Relaxed surfaces of LuAl4Cu (I4/mmm)

Miller indices refer to the conventional cell with roughly a = 4.1 Å, c = 23.1 Å. A slab's termination, or an adsorbate's site, needn't be the most stable one. Unless it was free, the lattice is the bulk crystal's, which may come from another functional.

A (116) slab (40 Al, 10 Cu and 10 Lu atoms), relaxed in r2SCAN:
60
Lattice="5.8313 0 0 0 14.4772 0 0 0 24.9975" pbc="T T F"
Al 1.553 1.283 7.68
Al 4.278 1.283 7.68
Lu 2.916 3.928 7.739
Al 0 4.072 7.658
Al 1.432 6.49 7.662
Al 4.399 6.49 7.662
Lu 0 9.093 7.942
Al 2.916 9.27 7.882
Cu 2.916 13.631 7.945
Al 1.482 11.669 8.008
Al 4.349 11.669 8.008
Cu 0 13.828 8.039
Al 1.447 14.107 10.022
Al 4.384 14.107 10.022
Lu 0 2.23 10.087
Al 2.916 2.193 10.083
Al 1.447 4.8 10.114
Al 4.384 4.8 10.114
Cu 0 11.917 10.105
Al 0 7.295 10.192
Lu 2.916 7.354 10.201
Cu 2.916 12.08 10.292
Al 1.444 9.917 10.388
Al 4.387 9.917 10.388
Al 1.46 12.36 12.31
Al 4.371 12.36 12.31
Al 0 0.466 12.445
Cu 2.916 10.173 12.385
Lu 2.916 0.463 12.459
Al 1.458 3.027 12.499
Al 4.373 3.027 12.499
Lu 0 5.591 12.539
Al 2.916 5.588 12.553
Cu 0 10.358 12.612
Al 1.456 8.17 12.687
Al 4.376 8.17 12.687
Al 1.471 10.614 14.61
Al 4.36 10.614 14.61
Cu 0 8.451 14.705
Lu 0 13.177 14.796
Al 2.916 13.236 14.805
Al 1.469 1.254 14.884
Al 4.362 1.254 14.884
Lu 2.916 3.824 14.91
Al 0 3.861 14.915
Cu 2.916 8.614 14.892
Al 1.468 6.424 14.976
Al 4.363 6.424 14.976
Cu 2.916 6.703 16.959
Al 1.434 8.862 16.989
Al 4.398 8.862 16.989
Cu 0 6.9 17.052
Al 0 11.261 17.116
Lu 2.916 11.438 17.055
Al 2.916 1.982 17.34
Lu 0 2.126 17.258
Al 1.362 4.77 17.317
Al 4.469 4.77 17.317
Al 1.484 14.041 17.335
Al 4.348 14.041 17.335

A (118) slab (40 Al, 10 Cu and 10 Lu atoms), relaxed in r2SCAN:
60
Lattice="5.8313 0 0 2.9157 16.4041 0 0 0 25.492" pbc="T T F"
Lu 2.866 3.491 8.1
Al 5.782 3.959 8.124
Al 2.868 0.453 8.367
Al 1.431 6.163 8.475
Al 4.299 6.16 8.473
Cu 5.776 8.065 8.76
Al 4.415 10.187 8.788
Al 7.148 10.184 8.788
Cu 2.869 8.246 8.899
Al 2.867 12.756 9.053
Lu 5.782 12.725 9.166
Al 4.186 15.136 9.51
Al 7.378 15.136 9.512
Lu 5.781 1.447 9.829
Al 2.866 1.914 10.515
Al 1.358 4.11 10.604
Al 4.373 4.109 10.604
Cu 2.867 6.107 10.609
Cu 5.779 6.223 10.802
Al 4.328 8.257 10.898
Al 7.233 8.256 10.895
Al 5.781 10.732 11.321
Lu 2.865 10.761 11.341
Al 4.307 13.287 11.641
Al 7.255 13.287 11.642
Al 2.867 15.765 12.006
Lu 5.782 15.849 12.005
Al 1.316 1.922 12.683
Al 4.414 1.922 12.685
Cu 5.781 4.067 12.684
Cu 2.865 4.046 12.808
Al 1.498 6.19 12.808
Al 4.232 6.19 12.808
Lu 5.782 8.668 13.487
Al 2.866 8.751 13.486
Al 4.308 11.23 13.85
Al 7.256 11.23 13.851
Lu 2.867 13.755 14.151
Al 5.782 13.785 14.171
Al 4.329 16.26 14.594
Al 7.234 16.261 14.596
Cu 2.864 1.889 14.69
Cu 5.783 2.005 14.883
Al 1.457 4.003 14.888
Al 4.274 4.002 14.888
Al 5.78 6.199 14.977
Lu 2.863 6.665 15.663
Al 4.186 9.38 15.981
Al 7.378 9.381 15.981
Lu 5.783 11.792 16.326
Al 2.867 11.761 16.439
Cu 8.7 16.271 16.593
Cu 2.862 0.048 16.732
Al 4.416 14.331 16.703
Al 7.149 14.332 16.705
Al 4.347 1.95 17.017
Al 1.384 1.952 17.019
Al 5.783 7.66 17.125
Al 2.867 4.154 17.368
Lu 5.783 4.622 17.392

A (114) slab (32 Al, 8 Cu and 8 Lu atoms), relaxed in r2SCAN:
48
Lattice="5.8313 0 0 2.9157 12.9261 0 0 0 25.6484" pbc="T T F"
Al 5.77 10.271 7.381
Lu 2.855 10.999 7.975
Al 5.772 12.771 8.283
Al 4.201 8.365 8.404
Al 7.338 8.364 8.403
Cu 2.855 6.331 9.009
Cu 5.768 6.521 9.12
Al 1.394 4.435 9.463
Al 4.314 4.434 9.464
Lu 5.77 1.764 9.659
Al 2.854 2.144 9.711
Al 4.187 12.171 10.324
Al 7.353 12.17 10.325
Al 2.854 9.649 10.596
Lu 5.77 9.741 10.602
Al 4.328 7.18 11.018
Al 7.211 7.18 11.018
Cu 5.77 5.061 11.49
Cu 2.854 5.247 11.654
Al 1.373 3.118 12.037
Al 4.335 3.118 12.037
Lu 2.853 0.579 12.359
Al 5.769 0.595 12.42
Al 4.312 10.953 12.825
Al 7.227 10.953 12.824
Al 5.769 8.385 13.228
Lu 2.854 8.401 13.289
Al 1.372 5.862 13.611
Al 4.335 5.862 13.611
Cu 2.854 3.733 13.994
Cu 5.769 3.919 14.158
Al 1.379 1.8 14.631
Al 4.328 1.8 14.63
Lu 2.853 12.165 15.046
Al 5.768 12.257 15.053
Al 4.435 9.735 15.325
Al 7.101 9.736 15.323
Al 2.854 6.836 15.937
Lu 5.769 7.217 15.99
Al 1.394 4.545 16.185
Al 4.314 4.545 16.185
Cu 5.769 2.459 16.529
Cu 2.855 2.649 16.639
Al 1.506 0.615 17.244
Al 4.201 0.616 17.246
Al 2.849 9.135 17.365
Lu 5.768 10.907 17.673
Al 2.853 11.635 18.267

A (101) slab (48 Al, 12 Cu and 12 Lu atoms), relaxed in r2SCAN with the first 26 atoms held:
72
Lattice="8.2467 0 0 -2.0617 11.7188 0 0 0 27.4171" pbc="T T F"
Al 0 8.564 11.679
Al 4.123 8.564 11.679
Al 2.062 10.631 12.048
Al 6.185 10.631 12.048
Al 2.062 0.979 12.418
Al 6.185 0.979 12.418
Al 0 3.075 12.792
Al 4.123 3.075 12.792
Cu 2.062 4.727 13.088
Cu 6.185 4.727 13.088
Al 0 6.104 13.334
Al 4.123 6.104 13.334
Lu 2.062 8.196 13.708
Lu 6.185 8.196 13.708
Al 0 10.268 14.078
Al 4.123 10.268 14.078
Lu 0 0.621 14.448
Lu 4.123 0.621 14.448
Al 2.062 2.713 14.822
Al 6.185 2.713 14.822
Cu 0 4.09 15.068
Cu 4.123 4.09 15.068
Al 2.062 5.742 15.363
Al 6.185 5.742 15.363
Al 0 7.839 15.738
Al 4.123 7.839 15.738
Al -0.009 9.423 7.712
Al -1.752 11.347 8.081
Al 1.747 11.335 8.079
Al 2.061 1.686 8.364
Al 6.19 2.69 8.426
Al 3.88 3.948 8.648
Al 0.249 3.968 8.614
Cu 6.216 5.224 9.096
Cu 2.052 5.546 9.133
Al -0.04 6.792 9.196
Al 4.177 6.695 9.298
Lu 2.137 8.853 9.573
Lu 6.114 8.883 9.59
Al 4.12 11.038 9.712
Al 0 10.963 10.168
Lu -0.067 1.414 10.334
Lu 4.19 1.408 10.335
Al 2.055 3.404 10.744
Al 6.189 3.463 10.968
Cu 0.042 4.803 11.025
Cu 4.079 4.795 11.045
Al 6.201 6.45 11.26
Al 2.056 6.5 11.334
Al 2.058 9.897 16.158
Al 6.19 9.902 16.161
Al 2.062 0.253 16.52
Al 6.183 0.257 16.523
Al 0.001 2.306 16.84
Al 4.118 2.311 16.85
Cu 2.049 3.99 17.071
Cu 6.195 3.986 17.065
Al 4.12 5.393 17.206
Al 0.001 5.394 17.438
Lu 2.104 7.457 17.915
Lu 6.142 7.457 17.905
Al -0.002 9.591 18.024
Al 4.124 9.614 18.017
Lu 2.053 11.623 18.626
Lu 6.19 11.648 18.646
Al 2.101 2.059 18.855
Al 6.14 2.056 18.851
Cu 4.12 3.514 18.982
Cu -0.005 3.26 19.07
Al 1.892 4.762 19.485
Al 6.346 4.763 19.473
Al 4.117 6.022 19.777

A (100) slab (120 Al, 30 Cu and 30 Lu atoms), relaxed in r2SCAN:
180
Lattice="12.3701 0 0 0 23.072 0 0 0 23.4867" pbc="T T F"
Al 0.044 8.651 7.34
Al 0.044 14.441 7.34
Lu 12.338 2.14 7.449
Al 2.678 11.546 7.407
Lu 12.338 20.952 7.449
Lu 8.23 2.147 7.452
Lu 4.104 2.155 7.461
Al 5.91 7.13 7.478
Al 10.329 7.073 7.484
Al 2.216 7.156 7.514
Al 8.154 8.446 7.46
Al 4.095 9.191 7.484
Al 5.415 11.546 7.532
Al 4.095 13.901 7.484
Al 8.154 14.646 7.46
Al 2.216 15.936 7.514
Al 5.91 15.962 7.478
Al 10.329 16.019 7.484
Lu 4.104 20.937 7.461
Lu 8.23 20.944 7.452
Al 2.014 4.276 7.648
Al 6.179 4.298 7.649
Al 10.287 4.326 7.646
Cu 0.026 5.733 7.647
Al 0.008 11.546 7.584
Cu 0.026 17.359 7.647
Al 2.014 18.816 7.648
Al 6.179 18.794 7.649
Al 10.287 18.766 7.646
Al 2.037 0.01 7.709
Al 6.17 0.01 7.708
Al 10.279 0.01 7.715
Cu 4.078 5.523 7.69
Cu 8.18 5.802 7.685
Cu 8.18 17.29 7.685
Cu 4.078 17.569 7.69
Lu 10.326 9.499 9.367
Lu 10.326 13.593 9.367
Lu 6.22 9.432 9.547
Lu 1.97 9.491 9.532
Lu 1.97 13.601 9.532
Lu 6.22 13.66 9.547
Al 4.105 0.01 9.586
Al 8.227 0.01 9.599
Al 12.339 0.01 9.593
Al 2.034 2.112 9.605
Al 6.168 2.113 9.604
Al 10.286 2.109 9.603
Al 8.217 4.228 9.613
Al 12.355 4.213 9.626
Al 8.217 18.864 9.613
Al 12.355 18.879 9.626
Al 2.034 20.98 9.605
Al 6.168 20.979 9.604
Al 10.286 20.983 9.603
Al 4.096 4.162 9.683
Cu 2.065 5.909 9.73
Cu 6.127 5.923 9.721
Al 12.348 7.297 9.73
Al 4.086 7.359 9.654
Al 8.234 11.546 9.692
Al 4.086 15.733 9.654
Al 12.348 15.795 9.73
Cu 2.065 17.183 9.73
Cu 6.127 17.169 9.721
Al 4.096 18.93 9.683
Cu 10.296 5.876 9.782
Cu 10.296 17.215 9.782
Al 8.245 7.289 9.874
Al 4.113 11.546 9.9
Al 8.245 15.803 9.874
Al 12.308 11.546 10.167
Al 2.031 0.01 11.724
Al 6.184 0.01 11.724
Al 10.277 0.01 11.724
Lu 4.101 2.066 11.724
Lu 8.224 2.108 11.724
Lu 12.348 2.084 11.724
Al 10.31 4.145 11.724
Al 2.037 4.186 11.724
Al 6.146 4.202 11.724
Cu 8.274 5.54 11.724
Cu 4.08 5.62 11.724
Cu 12.327 5.597 11.724
Al 2.044 7.393 11.724
Al 6.128 7.371 11.724
Al 10.315 7.431 11.724
Al 12.295 9.347 11.724
Al 4.098 9.398 11.724
Al 8.284 9.492 11.724
Al 2.113 11.546 11.724
Al 6.254 11.546 11.724
Al 10.152 11.546 11.724
Al 8.284 13.6 11.724
Al 4.098 13.694 11.724
Al 12.295 13.745 11.724
Al 2.044 15.699 11.724
Al 6.128 15.721 11.724
Al 10.315 15.661 11.724
Cu 4.08 17.472 11.724
Cu 12.327 17.495 11.724
Cu 8.274 17.552 11.724
Al 2.037 18.906 11.724
Al 6.146 18.89 11.724
Al 10.31 18.947 11.724
Lu 4.101 21.026 11.724
Lu 8.224 20.984 11.724
Lu 12.348 21.008 11.724
Al 12.308 11.546 13.282
Al 4.113 11.546 13.549
Al 8.245 7.289 13.575
Al 8.245 15.803 13.575
Cu 2.065 5.909 13.719
Cu 6.127 5.923 13.728
Cu 10.296 5.876 13.667
Al 12.348 7.297 13.718
Al 12.348 15.795 13.718
Cu 2.065 17.183 13.719
Cu 6.127 17.169 13.728
Cu 10.296 17.215 13.667
Al 8.227 0.01 13.849
Al 2.034 2.112 13.843
Al 6.168 2.113 13.845
Al 10.286 2.109 13.845
Al 4.096 4.162 13.766
Al 8.217 4.228 13.835
Al 12.355 4.213 13.823
Al 4.086 7.359 13.794
Al 8.234 11.546 13.757
Al 4.086 15.733 13.794
Al 4.096 18.93 13.766
Al 8.217 18.864 13.835
Al 12.355 18.879 13.823
Al 2.034 20.98 13.843
Al 6.168 20.979 13.845
Al 10.286 20.983 13.845
Al 4.105 0.01 13.862
Al 12.339 0.01 13.855
Lu 6.22 9.432 13.902
Lu 1.97 9.491 13.917
Lu 1.97 13.601 13.917
Lu 6.22 13.66 13.902
Lu 10.326 9.499 14.082
Lu 10.326 13.593 14.082
Al 2.037 0.01 15.739
Al 6.17 0.01 15.74
Al 10.279 0.01 15.734
Al 2.014 4.276 15.8
Al 6.179 4.298 15.8
Al 10.287 4.326 15.802
Cu 4.078 5.523 15.758
Cu 0.026 5.733 15.802
Cu 8.18 5.802 15.764
Cu 8.18 17.29 15.764
Cu 0.026 17.359 15.802
Cu 4.078 17.569 15.758
Al 2.014 18.816 15.8
Al 6.179 18.794 15.8
Al 10.287 18.766 15.802
Al 2.216 7.156 15.935
Al 0.008 11.546 15.865
Al 5.415 11.546 15.917
Al 2.216 15.936 15.935
Lu 8.23 2.147 15.997
Lu 12.338 2.14 16
Lu 4.104 2.155 15.988
Al 5.91 7.13 15.97
Al 10.329 7.073 15.964
Al 8.154 8.446 15.989
Al 4.095 9.191 15.965
Al 2.678 11.546 16.042
Al 4.095 13.901 15.965
Al 8.154 14.646 15.989
Al 5.91 15.962 15.97
Al 10.329 16.019 15.964
Lu 4.104 20.937 15.988
Lu 8.23 20.944 15.997
Lu 12.338 20.952 16
Al 0.044 8.651 16.108
Al 0.044 14.441 16.108
